Relaxed crystal structures

Ba6IrGa2 (P-62m), relaxed in r2SCAN:
{"group": "P-62m", "cell": {"a": 9.186, "c": 4.703}, "sites": [["Ba", "3f", 0.5953, 0, 0], ["Ba", "3g", 0.2402, 0, 0.5], ["Ir", "1a", 0, 0, 0], ["Ga", "2d", "1/3", "2/3", 0.5]]}

Ba3Ca3IrGa2 (P-62m), relaxed in r2SCAN:
{"group": "P-62m", "cell": {"a": 8.975, "c": 4.39}, "sites": [["Ba", "3f", 0.5888, 0, 0], ["Ca", "3g", 0.2263, 0, 0.5], ["Ir", "1a", 0, 0, 0], ["Ga", "2d", "1/3", "2/3", 0.5]]}

BaScGa (P-62m), relaxed in PBEsol:
{"group": "P-62m", "cell": {"a": 7.709, "c": 4.972}, "sites": [["Ba", "3f", 0.5692, 0, 0], ["Sc", "3g", 0.2406, 0, 0.5], ["Ga", "1a", 0, 0, 0], ["Ga", "2d", "1/3", "2/3", 0.5]]}

Ca6PtGa2 (P-62m), relaxed in r2SCAN:
{"group": "P-62m", "cell": {"a": 8.41, "c": 4.195}, "sites": [["Ca", "3f", 0.5919, 0, 0], ["Ca", "3g", 0.2476, 0, 0.5], ["Pt", "1a", 0, 0, 0], ["Ga", "2d", "1/3", "2/3", 0.5]]}

Ca6IrGa2 (P-62m), relaxed in r2SCAN:
{"group": "P-62m", "cell": {"a": 8.352, "c": 4.152}, "sites": [["Ca", "3f", 0.5941, 0, 0], ["Ca", "3g", 0.2425, 0, 0.5], ["Ir", "1a", 0, 0, 0], ["Ga", "2d", "1/3", "2/3", 0.5]]}

Ba3Ca3IrGa2 (P-62m), relaxed in r2SCAN:
{"group": "P-62m", "cell": {"a": 8.839, "c": 4.423}, "sites": [["Ca", "3f", 0.5898, 0, 0], ["Ba", "3g", 0.2453, 0, 0.5], ["Ir", "1a", 0, 0, 0], ["Ga", "2d", "1/3", "2/3", 0.5]]}

BaCa (P4/mmm), relaxed in r2SCAN:
{"group": "P4/mmm", "cell": {"a": 4.855, "c": 4.603}, "sites": [["Ba", "1a", 0, 0, 0], ["Ca", "1d", 0.5, 0.5, 0.5]]}

La6IrGa2 (P-62m), relaxed in r2SCAN:
{"group": "P-62m", "cell": {"a": 8.153, "c": 4.573}, "sites": [["La", "3f", 0.5831, 0, 0], ["La", "3g", 0.244, 0, 0.5], ["Ir", "1a", 0, 0, 0], ["Ga", "2d", "1/3", "2/3", 0.5]]}

La6RuGa2 (P-62m), relaxed in r2SCAN:
{"group": "P-62m", "cell": {"a": 8.14, "c": 4.566}, "sites": [["La", "3f", 0.5845, 0, 0], ["La", "3g", 0.2399, 0, 0.5], ["Ru", "1a", 0, 0, 0], ["Ga", "2d", "1/3", "2/3", 0.5]]}

La6IrGa2 (P-62m), relaxed in PBEsol:
{"group": "P-62m", "cell": {"a": 8.062, "c": 4.441}, "sites": [["La", "3f", 0.5867, 0, 0], ["La", "3g", 0.2468, 0, 0.5], ["Ir", "1a", 0, 0, 0], ["Ga", "2d", "1/3", "2/3", 0.5]]}

La6Ga2Ge (P-62m), relaxed in r2SCAN:
{"group": "P-62m", "cell": {"a": 8.373, "c": 4.563}, "sites": [["La", "3f", 0.5988, 0, 0], ["La", "3g", 0.2643, 0, 0.5], ["Ge", "1a", 0, 0, 0], ["Ga", "2d", "1/3", "2/3", 0.5]]}

La3Y3IrGa2 (P-62m), relaxed in PBEsol:
{"group": "P-62m", "cell": {"a": 7.759, "c": 4.607}, "sites": [["La", "3f", 0.5994, 0, 0], ["Y", "3g", 0.2511, 0, 0.5], ["Ir", "1a", 0, 0, 0], ["Ga", "2d", "1/3", "2/3", 0.5]]}

La6PtGa2 (P-62m), relaxed in r2SCAN:
{"group": "P-62m", "cell": {"a": 8.167, "c": 4.614}, "sites": [["La", "3f", 0.5752, 0, 0], ["La", "3g", 0.2488, 0, 0.5], ["Pt", "1a", 0, 0, 0], ["Ga", "2d", "1/3", "2/3", 0.5]]}

La6PdGa2 (P-62m), relaxed in r2SCAN:
{"group": "P-62m", "cell": {"a": 8.165, "c": 4.636}, "sites": [["La", "3f", 0.5706, 0, 0], ["La", "3g", 0.2504, 0, 0.5], ["Pd", "1a", 0, 0, 0], ["Ga", "2d", "1/3", "2/3", 0.5]]}
